Relaxed surfaces of Nb3Al3C (Fd-3m)

Miller indices refer to the conventional cell with roughly a = 11.9 Å. A slab's termination, or an adsorbate's site, needn't be the most stable one. Unless it was free, the lattice is the bulk crystal's, which may come from another functional.

A (111) slab (24 Al, 8 C and 24 Nb atoms), relaxed in RPBE with the first 21 atoms held:
56
Lattice="8.4134 0 0 -4.2067 7.2863 0 0 0 26.9917" pbc="T T F"
Nb 4.713 0.292 11.842
Nb 7.907 0.292 11.842
Nb 6.31 3.058 11.842
C 0 2.429 12.287
C 4.207 2.429 12.287
Al -2.103 6.072 12.287
C 2.103 6.072 12.287
Nb 2.103 1.799 12.732
Nb 0.507 4.565 12.732
Nb 3.7 4.565 12.732
Al -2.103 4.365 14.26
Al -3.582 6.925 14.26
Al -0.625 6.925 14.26
Nb -0.507 2.136 14.45
Nb 4.713 2.136 14.45
Nb 2.103 6.657 14.45
Al 2.103 3.643 14.77
Al 2.103 1.214 15.722
C 6.31 1.214 15.722
Al 0 4.858 15.722
Al 4.207 4.858 15.722
Al -0.671 2.041 7.106
Al 4.878 2.041 7.106
Al 2.103 6.847 7.106
Nb 2.103 1.814 7.743
Nb 0.519 4.558 7.743
Nb 3.688 4.558 7.743
Al -2.103 6.072 7.77
Al 4.231 0.014 8.789
Al 8.389 0.014 8.789
Al 6.31 3.615 8.789
C 2.103 3.643 8.853
Al 6.31 1.214 9.785
Nb 0.515 2.726 10.137
Nb 3.692 2.726 10.137
Nb 2.103 5.477 10.137
Al 2.103 0.471 10.283
Al -0.644 5.229 10.283
Al 4.85 5.229 10.283
Al -2.103 6.072 16.65
Nb 4.717 0.295 16.957
Nb 7.903 0.295 16.957
Nb 6.31 3.054 16.957
Al 0.688 2.826 17.261
Al 3.519 2.826 17.261
Al 2.103 5.278 17.261
Nb 2.103 0.59 18.669
Nb -0.541 5.17 18.669
Nb 4.747 5.17 18.669
C -2.103 3.683 19.25
C -4.172 7.266 19.25
C -0.035 7.266 19.25
Nb -0.656 2.05 19.445
Nb 4.863 2.05 19.445
Nb 2.103 6.83 19.445
Al 2.103 3.643 19.544

A (111) slab with H added as an adsorbate (24 Al, 8 C, 1 H and 24 Nb atoms), relaxed in RPBE with the first 39 atoms held:
57
Lattice="8.4134 0 0 -4.2067 7.2863 0 0 0 26.9917" pbc="T T F"
Al -0.671 2.041 5.856
Al 4.878 2.041 5.856
Al 2.103 6.847 5.856
Nb 2.103 1.814 6.493
Nb 0.519 4.558 6.493
Nb 3.688 4.558 6.493
Al -2.103 6.072 6.52
Al 4.231 0.014 7.539
Al 8.389 0.014 7.539
Al 6.31 3.615 7.539
C 2.103 3.643 7.603
Al 6.31 1.214 8.535
Nb 0.515 2.726 8.887
Nb 3.692 2.726 8.887
Nb 2.103 5.477 8.887
Al 2.103 0.471 9.033
Al -0.644 5.229 9.033
Al 4.85 5.229 9.033
Nb 4.713 0.292 10.592
Nb 7.907 0.292 10.592
Nb 6.31 3.058 10.592
C 0 2.429 11.037
C 4.207 2.429 11.037
Al -2.103 6.072 11.037
C 2.103 6.072 11.037
Nb 2.103 1.799 11.482
Nb 0.507 4.565 11.482
Nb 3.7 4.565 11.482
Al -2.103 4.365 13.01
Al -3.582 6.925 13.01
Al -0.625 6.925 13.01
Nb -0.507 2.136 13.2
Nb 4.713 2.136 13.2
Nb 2.103 6.657 13.2
Al 2.103 3.643 13.52
Al 2.103 1.214 14.472
C 6.31 1.214 14.472
Al 0 4.858 14.472
Al 4.207 4.858 14.472
Al -2.103 6.072 15.404
Nb 4.72 0.296 15.709
Nb 7.9 0.297 15.709
Nb 6.31 3.05 15.709
Al 0.685 2.824 15.998
Al 3.522 2.824 15.998
Al 2.103 5.281 15.998
Nb 2.103 0.603 17.421
Nb -0.53 5.163 17.421
Nb 4.736 5.163 17.421
C -2.103 3.689 17.98
C -4.167 7.264 17.98
C -0.039 7.264 17.98
Nb -0.645 2.057 18.216
Nb 4.851 2.057 18.216
Nb 2.103 6.816 18.216
Al 2.104 3.643 18.294
H 6.31 1.214 19.344

A (111) slab with H added as an adsorbate (24 Al, 8 C, 1 H and 24 Nb atoms), relaxed in RPBE with the first 38 atoms held:
57
Lattice="8.4134 0 0 -4.2067 7.2863 0 0 0 26.9917" pbc="T T F"
Al 2.103 3.643 6.198
Nb -0.656 2.05 6.297
Nb 4.863 2.05 6.297
Nb 2.103 6.83 6.297
C -2.103 3.683 6.491
C -4.172 7.266 6.491
C -0.035 7.266 6.491
Nb 2.103 0.59 7.072
Nb -0.541 5.17 7.072
Nb 4.747 5.17 7.072
Al 0.688 2.826 8.48
Al 3.519 2.826 8.48
Al 2.103 5.278 8.48
Nb 4.717 0.295 8.785
Nb 7.903 0.295 8.785
Nb 6.31 3.054 8.785
Al -2.103 6.072 9.091
Al 2.103 1.214 10.02
C 6.31 1.214 10.02
Al 0 4.858 10.02
Al 4.207 4.858 10.02
Al 2.103 3.643 10.972
Nb -0.507 2.136 11.292
Nb 4.713 2.136 11.292
Nb 2.103 6.657 11.292
Al -2.103 4.365 11.482
Al -3.582 6.925 11.482
Al -0.625 6.925 11.482
Nb 2.103 1.799 13.01
Nb 0.507 4.565 13.01
Nb 3.7 4.565 13.01
C 0 2.429 13.455
C 4.207 2.429 13.455
Al -2.103 6.072 13.455
C 2.103 6.072 13.455
Nb 4.713 0.292 13.9
Nb 7.907 0.292 13.9
Nb 6.31 3.058 13.9
Al 2.103 0.475 15.468
Al -0.64 5.227 15.468
Al 4.847 5.227 15.468
Nb 0.499 2.717 15.591
Nb 3.708 2.717 15.592
Nb 2.103 5.496 15.592
Al 6.31 1.214 15.976
C 2.103 3.643 16.787
Al -2.103 3.645 16.973
Al -4.205 7.285 16.973
Al -0.002 7.285 16.973
Nb 2.103 1.889 18.036
Nb 0.584 4.52 18.036
Nb 3.623 4.52 18.036
Al -2.103 6.072 18.136
Al -0.703 2.023 18.592
Al 4.909 2.023 18.59
Al 2.103 6.883 18.59
H 2.103 3.643 19.155

A (111) slab (24 Al, 8 C and 24 Nb atoms), relaxed in r2SCAN with the first 28 atoms held:
56
Lattice="8.3424 0 0 -4.1712 7.2247 0 0 0 26.8881" pbc="T T F"
Al 6.257 1.204 6.22
Nb 0.645 2.781 6.288
Nb 3.526 2.781 6.288
Nb 2.086 5.275 6.288
C 2.086 1.164 6.487
C -0.035 4.836 6.487
C 4.206 4.836 6.487
Nb -2.086 4.226 7.074
Nb -3.64 6.918 7.074
Nb -0.532 6.918 7.074
Al -0.684 2.013 8.469
Al 4.855 2.013 8.469
Al 2.086 6.811 8.469
Nb 2.086 1.778 8.769
Nb 0.497 4.53 8.769
Nb 3.674 4.53 8.769
Al -2.086 6.021 9.078
Al 0 0 9.99
Al 4.171 0 9.99
Al -2.086 3.612 9.99
C 2.086 3.612 9.99
Al 6.257 1.204 10.923
Nb 0.498 2.696 11.249
Nb 3.673 2.696 11.249
Nb 2.086 5.445 11.249
Al 2.086 0.478 11.437
Al -0.628 5.179 11.437
Al 4.8 5.179 11.437
Nb 4.67 0.288 12.948
Nb 7.843 0.288 12.948
Nb 6.257 3.036 12.948
C -0.003 2.406 13.395
C 4.175 2.406 13.395
Al -2.086 6.021 13.404
C 2.086 6.024 13.395
Nb 2.086 1.808 13.822
Nb 0.523 4.514 13.822
Nb 3.648 4.514 13.822
Al -2.086 4.349 15.373
Al -3.534 6.857 15.373
Al -0.638 6.857 15.373
Nb -0.498 2.121 15.546
Nb 4.669 2.121 15.546
Nb 2.086 6.595 15.546
Al 2.086 3.612 15.893
Al 2.086 1.236 16.836
C 6.257 1.204 16.817
Al 0.027 4.801 16.836
Al 4.144 4.801 16.836
Al -2.086 6.021 17.782
Nb 4.669 0.288 17.898
Nb 7.844 0.288 17.898
Nb 6.257 3.037 17.898
Al 0.671 2.796 18.492
Al 3.5 2.796 18.492
Al 2.086 5.246 18.492

A (111) slab with Cl added as an adsorbate (24 Al, 8 C, 1 Cl and 24 Nb atoms), relaxed in r2SCAN with the first 28 atoms held:
57
Lattice="8.3424 0 0 -4.1712 7.2247 0 0 0 26.8881" pbc="T T F"
Al 0.673 2.797 5.896
Al 3.498 2.797 5.896
Al 2.086 5.243 5.896
Nb 4.67 0.288 6.484
Nb 7.843 0.288 6.484
Nb 6.257 3.036 6.484
Al -2.086 6.021 6.601
Al 2.086 1.235 7.553
C 6.257 1.204 7.566
Al 0.027 4.801 7.553
Al 4.144 4.801 7.553
Al 2.086 3.612 8.504
Nb -0.501 2.119 8.843
Nb 4.673 2.119 8.843
Nb 2.086 6.6 8.843
Al -2.086 4.351 9.013
Al -3.531 6.855 9.013
Al -0.64 6.855 9.013
Nb 2.086 1.78 10.548
Nb 0.498 4.529 10.548
Nb 3.673 4.529 10.548
C 0 2.408 10.992
C 4.171 2.408 10.992
Al -2.086 6.021 10.992
C 2.086 6.021 10.992
Nb 4.67 0.288 11.437
Nb 7.844 0.288 11.437
Nb 6.257 3.037 11.437
Al 2.086 0.476 12.956
Al -0.63 5.18 12.956
Al 4.801 5.18 12.956
Nb 0.494 2.693 13.133
Nb 3.678 2.693 13.133
Nb 2.086 5.451 13.133
Al 6.257 1.204 13.462
Al 4.184 0.008 14.406
Al 8.33 0.007 14.406
C 2.086 3.612 14.399
Al 6.257 3.597 14.406
Al -2.085 6.021 15.31
Nb 2.086 1.784 15.619
Nb 0.502 4.527 15.619
Nb 3.67 4.527 15.619
Al -0.68 2.016 15.922
Al 4.851 2.016 15.923
Al 2.086 6.806 15.923
Nb -2.085 4.206 17.32
Nb -3.657 6.928 17.32
Nb -0.514 6.928 17.32
C 2.086 1.157 17.854
C -0.04 4.84 17.853
C 4.212 4.84 17.853
Al 6.259 1.206 18.192
Nb 0.639 2.777 18.156
Nb 3.533 2.777 18.156
Nb 2.086 5.284 18.156
Cl 2.086 3.613 20.157

A (111) slab with Cl added as an adsorbate (24 Al, 8 C, 1 Cl and 24 Nb atoms), relaxed in r2SCAN with the first 28 atoms held:
57
Lattice="8.3424 0 0 -4.1712 7.2247 0 0 0 26.8881" pbc="T T F"
Al 6.257 1.204 6.22
Nb 0.645 2.781 6.288
Nb 3.526 2.781 6.288
Nb 2.086 5.275 6.288
C 2.086 1.164 6.487
C -0.035 4.836 6.487
C 4.206 4.836 6.487
Nb -2.086 4.226 7.074
Nb -3.64 6.918 7.074
Nb -0.532 6.918 7.074
Al -0.684 2.013 8.469
Al 4.855 2.013 8.469
Al 2.086 6.811 8.469
Nb 2.086 1.778 8.769
Nb 0.497 4.53 8.769
Nb 3.674 4.53 8.769
Al -2.086 6.021 9.078
Al 0 0 9.99
Al 4.171 0 9.99
Al -2.086 3.612 9.99
C 2.086 3.612 9.99
Al 6.257 1.204 10.923
Nb 0.498 2.696 11.249
Nb 3.673 2.696 11.249
Nb 2.086 5.445 11.249
Al 2.086 0.478 11.437
Al -0.628 5.179 11.437
Al 4.8 5.179 11.437
Nb 4.666 0.286 12.938
Nb 7.847 0.286 12.938
Nb 6.256 3.041 12.938
C -0.008 2.404 13.395
C 4.178 2.404 13.396
Al -2.086 6.021 13.407
C 2.085 6.029 13.395
Nb 2.085 1.806 13.831
Nb 0.521 4.516 13.831
Nb 3.65 4.516 13.831
Al -2.086 4.343 15.377
Al -3.539 6.86 15.377
Al -0.633 6.86 15.377
Nb -0.493 2.124 15.525
Nb 4.663 2.124 15.526
Nb 2.085 6.59 15.525
Al 2.086 3.612 15.915
Al 2.085 1.213 16.831
C 6.256 1.205 16.781
Al 0.008 4.812 16.832
Al 4.163 4.812 16.831
Al -2.086 6.021 17.878
Nb 4.703 0.307 17.964
Nb 7.809 0.308 17.963
Nb 6.257 2.998 17.964
Al 0.722 2.824 18.421
Al 3.451 2.824 18.419
Al 2.086 5.187 18.421
Cl 6.256 1.204 19.842

A (111) slab with OH added as an adsorbate (24 Al, 8 C, 1 H, 24 Nb and 1 O atoms), relaxed in r2SCAN with the first 28 atoms held:
58
Lattice="8.3424 0 0 -4.1712 7.2247 0 0 0 26.8881" pbc="T T F"
Al 0.673 2.797 5.896
Al 3.498 2.797 5.896
Al 2.086 5.243 5.896
Nb 4.67 0.288 6.484
Nb 7.843 0.288 6.484
Nb 6.257 3.036 6.484
Al -2.086 6.021 6.601
Al 2.086 1.235 7.553
C 6.257 1.204 7.566
Al 0.027 4.801 7.553
Al 4.144 4.801 7.553
Al 2.086 3.612 8.504
Nb -0.501 2.119 8.843
Nb 4.673 2.119 8.843
Nb 2.086 6.6 8.843
Al -2.086 4.351 9.013
Al -3.531 6.855 9.013
Al -0.64 6.855 9.013
Nb 2.086 1.78 10.548
Nb 0.498 4.529 10.548
Nb 3.673 4.529 10.548
C 0 2.408 10.992
C 4.171 2.408 10.992
Al -2.086 6.021 10.992
C 2.086 6.021 10.992
Nb 4.67 0.288 11.437
Nb 7.844 0.288 11.437
Nb 6.257 3.037 11.437
Al 2.086 0.477 12.957
Al -0.629 5.18 12.957
Al 4.801 5.18 12.957
Nb 0.495 2.694 13.132
Nb 3.676 2.694 13.132
Nb 2.086 5.449 13.133
Al 6.257 1.204 13.465
Al 4.183 0.007 14.405
Al 8.33 0.007 14.405
C 2.086 3.612 14.403
Al 6.257 3.598 14.405
Al -2.086 6.021 15.31
Nb 2.086 1.778 15.615
Nb 0.497 4.53 15.614
Nb 3.675 4.53 15.614
Al -0.676 2.018 15.919
Al 4.848 2.018 15.919
Al 2.086 6.801 15.919
Nb -2.086 4.203 17.319
Nb -3.66 6.929 17.319
Nb -0.511 6.929 17.319
C 2.086 1.15 17.858
C -0.047 4.843 17.858
C 4.218 4.843 17.858
Al 6.257 1.204 18.186
Nb 0.65 2.783 18.153
Nb 3.522 2.783 18.153
Nb 2.086 5.271 18.153
O 2.086 3.612 19.658
H 2.085 3.612 20.617

A (111) slab with OH added as an adsorbate (24 Al, 8 C, 1 H, 24 Nb and 1 O atoms), relaxed in r2SCAN with the first 28 atoms held:
58
Lattice="8.3424 0 0 -4.1712 7.2247 0 0 0 26.8881" pbc="T T F"
Al 6.257 1.204 6.22
Nb 0.645 2.781 6.288
Nb 3.526 2.781 6.288
Nb 2.086 5.275 6.288
C 2.086 1.164 6.487
C -0.035 4.836 6.487
C 4.206 4.836 6.487
Nb -2.086 4.226 7.074
Nb -3.64 6.918 7.074
Nb -0.532 6.918 7.074
Al -0.684 2.013 8.469
Al 4.855 2.013 8.469
Al 2.086 6.811 8.469
Nb 2.086 1.778 8.769
Nb 0.497 4.53 8.769
Nb 3.674 4.53 8.769
Al -2.086 6.021 9.078
Al 0 0 9.99
Al 4.171 0 9.99
Al -2.086 3.612 9.99
C 2.086 3.612 9.99
Al 6.257 1.204 10.923
Nb 0.498 2.696 11.249
Nb 3.673 2.696 11.249
Nb 2.086 5.445 11.249
Al 2.086 0.478 11.437
Al -0.628 5.179 11.437
Al 4.8 5.179 11.437
Nb 4.665 0.285 12.941
Nb 7.848 0.285 12.941
Nb 6.256 3.042 12.941
C -0.007 2.404 13.391
C 4.177 2.404 13.392
Al -2.086 6.021 13.412
C 2.085 6.028 13.392
Nb 2.085 1.804 13.831
Nb 0.519 4.516 13.832
Nb 3.651 4.516 13.831
Al -2.086 4.343 15.385
Al -3.539 6.859 15.385
Al -0.633 6.859 15.385
Nb -0.489 2.127 15.514
Nb 4.657 2.127 15.516
Nb 2.085 6.583 15.515
Al 2.085 3.612 15.915
C 6.255 1.204 16.738
Al 2.085 1.214 16.851
Al 0.008 4.811 16.852
Al 4.163 4.812 16.85
Al -2.086 6.021 17.911
Nb 4.736 0.326 17.97
Nb 7.777 0.327 17.969
Nb 6.257 2.96 17.969
Al 3.448 2.826 18.449
Al 0.725 2.826 18.454
Al 2.086 5.185 18.45
O 6.257 1.204 19.345
H 6.259 1.209 20.306

A (111) slab with OH added as an adsorbate (24 Al, 8 C, 1 H, 24 Nb and 1 O atoms), relaxed in r2SCAN with the first 28 atoms held:
58
Lattice="8.3424 0 0 -4.1712 7.2247 0 0 0 26.8881" pbc="T T F"
Al 0.673 2.797 5.896
Al 3.498 2.797 5.896
Al 2.086 5.243 5.896
Nb 4.67 0.288 6.484
Nb 7.843 0.288 6.484
Nb 6.257 3.036 6.484
Al -2.086 6.021 6.601
Al 2.086 1.235 7.553
C 6.257 1.204 7.566
Al 0.027 4.801 7.553
Al 4.144 4.801 7.553
Al 2.086 3.612 8.504
Nb -0.501 2.119 8.843
Nb 4.673 2.119 8.843
Nb 2.086 6.6 8.843
Al -2.086 4.351 9.013
Al -3.531 6.855 9.013
Al -0.64 6.855 9.013
Nb 2.086 1.78 10.548
Nb 0.498 4.529 10.548
Nb 3.673 4.529 10.548
C 0 2.408 10.992
C 4.171 2.408 10.992
Al -2.086 6.021 10.992
C 2.086 6.021 10.992
Nb 4.67 0.288 11.437
Nb 7.844 0.288 11.437
Nb 6.257 3.037 11.437
Al 2.087 0.477 12.956
Al -0.632 5.181 12.963
Al 4.801 5.179 12.955
Nb 0.499 2.693 13.131
Nb 3.677 2.693 13.123
Nb 2.088 5.447 13.132
Al 6.266 1.198 13.465
Al 4.187 0.032 14.413
Al 8.341 0 14.406
C 2.093 3.608 14.407
Al 6.238 3.583 14.412
Al -2.071 6.012 15.307
Nb 2.099 1.782 15.632
Nb 0.499 4.528 15.62
Nb 3.677 4.522 15.622
Al -0.682 2.005 15.903
Al 2.093 6.813 15.905
Al 4.833 2.027 16.008
Nb -2.074 4.209 17.314
Nb -3.614 6.899 17.327
Nb -0.513 6.913 17.314
C 2.11 1.169 17.891
C -0.024 4.83 17.901
C 4.21 4.801 17.887
Nb 0.659 2.761 18.06
Nb 2.111 5.271 18.061
Al 6.339 1.159 18.18
Nb 3.578 2.742 18.421
O 3.799 2.551 20.308
H 3.718 1.851 20.957
